Relaxed surfaces of Ba3Zn3Ga2 (Cmcm)

Miller indices refer to the conventional cell with roughly a = 4.5 Å, b = 12.6 Å, c = 16.7 Å. A slab's termination, or an adsorbate's site, needn't be the most stable one. Unless it was free, the lattice is the bulk crystal's, which may come from another functional.

A (010) slab (12 Ba, 8 Ga and 12 Zn atoms), relaxed in RPBE:
32
Lattice="4.5933 0 0 0 17.0751 0 0 0 26.9149" pbc="T T F"
Ba 0 1.607 8.058
Ba 0 6.931 8.058
Ba 2.297 12.806 8.766
Zn 2.297 4.269 8.899
Zn 2.297 9.176 9.428
Zn 2.297 16.437 9.428
Ga 0 10.371 9.879
Ga 0 15.242 9.879
Ga 2.297 1.732 10.608
Ga 2.297 6.806 10.608
Zn 0 0.556 11.409
Zn 0 7.982 11.409
Zn 0 12.806 11.378
Ba 0 4.269 11.523
Ba 2.297 10.346 12.679
Ba 2.297 15.266 12.679
Ba 2.297 1.809 14.236
Ba 2.297 6.729 14.236
Ba 0 12.806 15.392
Zn 0 4.269 15.537
Zn 0 9.093 15.506
Zn 0 16.519 15.506
Ga 2.297 10.269 16.307
Ga 2.297 15.343 16.307
Ga 0 1.833 17.036
Ga 0 6.704 17.036
Zn 2.297 0.638 17.487
Zn 2.297 7.9 17.487
Zn 2.297 12.806 18.016
Ba 2.297 4.269 18.149
Ba 0 10.144 18.857
Ba 0 15.468 18.857

A (010) slab with N added as an adsorbate (24 Ba, 16 Ga, 1 N and 24 Zn atoms), relaxed in RPBE with the first 40 atoms held:
65
Lattice="9.1865 0 0 0 17.0751 0 0 0 26.9149" pbc="T T F"
Ba 0 1.607 6.808
Ba 4.593 1.607 6.808
Ba 0 6.931 6.808
Ba 4.593 6.931 6.808
Ba 2.297 12.806 7.516
Ba 6.89 12.806 7.516
Zn 2.297 4.269 7.649
Zn 6.89 4.269 7.649
Zn 2.297 9.176 8.178
Zn 6.89 9.176 8.178
Zn 2.297 16.437 8.178
Zn 6.89 16.437 8.178
Ga 0 10.371 8.629
Ga 4.593 10.371 8.629
Ga 0 15.242 8.629
Ga 4.593 15.242 8.629
Ga 2.297 1.732 9.358
Ga 6.89 1.732 9.358
Ga 2.297 6.806 9.358
Ga 6.89 6.806 9.358
Zn 0 12.806 10.128
Zn 4.593 12.806 10.128
Zn 0 0.556 10.159
Zn 4.593 0.556 10.159
Zn 0 7.982 10.159
Zn 4.593 7.982 10.159
Ba 0 4.269 10.273
Ba 4.593 4.269 10.273
Ba 2.297 10.346 11.429
Ba 6.89 10.346 11.429
Ba 2.297 15.266 11.429
Ba 6.89 15.266 11.429
Ba 2.297 1.809 12.986
Ba 6.89 1.809 12.986
Ba 2.297 6.729 12.986
Ba 6.89 6.729 12.986
Ba 0 12.806 14.142
Ba 4.593 12.806 14.142
Zn 0 4.269 14.287
Zn 4.593 4.269 14.287
Zn 4.593 9.094 14.243
Zn 4.593 16.519 14.243
Zn 0 9.068 14.378
Zn 0 16.544 14.378
Ga 2.298 10.293 15.06
Ga 6.888 10.293 15.06
Ga 2.298 15.32 15.06
Ga 6.888 15.32 15.06
Ga 0 1.881 15.713
Ga 0 6.657 15.713
Ga 4.593 1.784 15.771
Ga 4.593 6.754 15.771
Zn 2.248 0.619 16.213
Zn 6.939 0.619 16.213
Zn 2.248 7.919 16.213
Zn 6.939 7.919 16.213
Zn 2.076 12.806 16.614
Zn 7.11 12.806 16.614
Ba 2.319 4.269 16.864
Ba 6.868 4.269 16.864
N 0 12.806 16.913
Ba 4.593 10.171 17.519
Ba 4.593 15.442 17.519
Ba 0 10.417 17.696
Ba 0 15.196 17.696

A (010) slab with N added as an adsorbate (24 Ba, 16 Ga, 1 N and 24 Zn atoms), relaxed in RPBE with the first 40 atoms held:
65
Lattice="9.1865 0 0 0 17.0751 0 0 0 26.9149" pbc="T T F"
Ba 0 1.607 6.808
Ba 4.593 1.607 6.808
Ba 0 6.931 6.808
Ba 4.593 6.931 6.808
Ba 2.297 12.806 7.516
Ba 6.89 12.806 7.516
Zn 2.297 4.269 7.649
Zn 6.89 4.269 7.649
Zn 2.297 9.176 8.178
Zn 6.89 9.176 8.178
Zn 2.297 16.437 8.178
Zn 6.89 16.437 8.178
Ga 0 10.371 8.629
Ga 4.593 10.371 8.629
Ga 0 15.242 8.629
Ga 4.593 15.242 8.629
Ga 2.297 1.732 9.358
Ga 6.89 1.732 9.358
Ga 2.297 6.806 9.358
Ga 6.89 6.806 9.358
Zn 0 12.806 10.128
Zn 4.593 12.806 10.128
Zn 0 0.556 10.159
Zn 4.593 0.556 10.159
Zn 0 7.982 10.159
Zn 4.593 7.982 10.159
Ba 0 4.269 10.273
Ba 4.593 4.269 10.273
Ba 2.297 10.346 11.429
Ba 6.89 10.346 11.429
Ba 2.297 15.266 11.429
Ba 6.89 15.266 11.429
Ba 2.297 1.809 12.986
Ba 6.89 1.809 12.986
Ba 2.297 6.729 12.986
Ba 6.89 6.729 12.986
Ba 0 12.806 14.142
Ba 4.593 12.806 14.142
Zn 0 4.269 14.287
Zn 4.593 4.269 14.287
Zn 4.601 9.113 14.253
Zn 9.179 9.113 14.253
Zn 4.648 16.514 14.401
Zn 9.131 16.514 14.401
Ga 2.297 10.21 15.022
Ga 6.89 10.25 15.06
Ga 6.89 15.236 15.147
Ga 2.297 15.144 15.237
Ga 4.617 1.893 15.744
Ga 9.163 1.893 15.744
Ga 4.602 6.664 15.789
Ga 9.178 6.664 15.789
Zn 6.89 0.616 16.191
Zn 2.297 7.826 16.193
Zn 6.89 7.854 16.19
Zn 2.297 0.782 16.369
Zn 2.297 12.5 16.666
Zn 6.89 12.677 16.725
Ba 2.297 4.295 16.897
Ba 6.89 4.268 16.902
N 2.297 15.998 17.052
Ba 4.603 9.964 17.626
Ba 9.176 9.964 17.626
Ba 0.045 15.435 17.815
Ba 4.548 15.435 17.815

A (041) slab (24 Ba, 16 Ga and 24 Zn atoms), relaxed in r2SCAN with the first 33 atoms held:
64
Lattice="4.4493 0 0 2.2246 33.6316 0 0 0 31.316" pbc="T T F"
Zn 2.225 19.898 12.232
Zn 4.449 6.833 12.715
Zn 2.225 15.353 13.296
Ga 4.449 9.455 13.681
Zn 4.449 2.288 13.779
Ba 2.225 32.289 13.922
Zn 2.225 10.736 13.99
Ba 4.449 17.982 14.083
Ba 4.449 26.397 14.122
Ga 2.225 1.212 14.54
Ga 4.449 4.755 14.582
Ba 4.449 13.202 15
Ba 4.449 21.617 15.039
Zn 2.225 28.863 15.132
Ba 2.225 7.31 15.2
Zn 2.225 3.679 15.343
Ga 4.449 30.144 15.441
Zn 2.225 24.246 15.826
Zn 4.449 32.765 16.407
Ga 2.225 26.867 16.792
Zn 2.225 19.7 16.89
Ba 2.225 16.07 17.033
Zn 4.449 28.149 17.101
Ba 4.449 1.763 17.194
Ba 4.449 10.178 17.233
Ga 4.449 18.624 17.651
Ga 2.225 22.168 17.693
Ba 4.449 5.398 18.15
Ba 2.225 30.614 18.111
Zn 2.225 12.643 18.243
Ba 4.449 24.723 18.311
Zn 4.449 21.092 18.454
Ga 4.449 13.925 18.552
Ba 2.225 24.899 7.881
Zn 4.449 27.342 8.647
Ba 2.225 20.22 8.883
Ga 2.225 28.201 9.106
Zn 4.449 22.892 9.612
Ga 4.449 25.518 10.483
Ba 4.449 14.849 10.702
Zn 4.449 18.471 10.809
Ba 2.225 9.047 11.069
Zn 2.225 26.66 11.233
Ga 2.225 17.337 11.408
Ga 4.449 20.95 11.423
Ba 4.449 29.163 11.598
Ba 2.225 4.2 11.976
Zn 4.449 11.492 12.129
Ba 2.225 23.391 12.18
Ga 2.225 12.763 12.283
Zn 2.225 8.128 19.039
Zn 4.449 16.506 19.553
Ga 2.225 10.64 19.953
Zn 2.225 3.693 20.11
Zn 4.449 11.907 20.103
Ba 2.225 19.153 20.245
Ga 4.449 2.691 20.671
Ga 2.225 6.275 20.836
Ba 2.225 0.21 20.859
Ba 2.225 14.287 21.186
Zn 4.449 5.179 21.417
Ba 4.449 8.705 21.661
Zn 4.449 1.731 22.984
Ba 2.225 4.12 23.577

A (001) slab (6 Ba, 4 Ga and 6 Zn atoms), relaxed in r2SCAN with the first 5 atoms held:
16
Lattice="4.4493 0 0 2.2246 6.3353 0 0 0 29.9223" pbc="T T F"
Zn 2.225 4.067 12.565
Ba 2.225 0.812 13.724
Ga 4.449 3.522 13.765
Zn 4.449 2.08 16.157
Ba 2.225 4.61 16.157
Ba 4.449 1.863 7.911
Zn 2.225 4.485 8.226
Ga 2.225 2.744 10.281
Ba 4.449 5.583 10.422
Zn 4.449 2.27 11.499
Ba 2.225 1.089 18.572
Ga 4.449 3.761 18.962
Zn 2.225 4.827 19.724
Zn 4.449 1.977 20.999
Ga 2.225 3.011 21.548
Ba 4.449 5.696 22.102
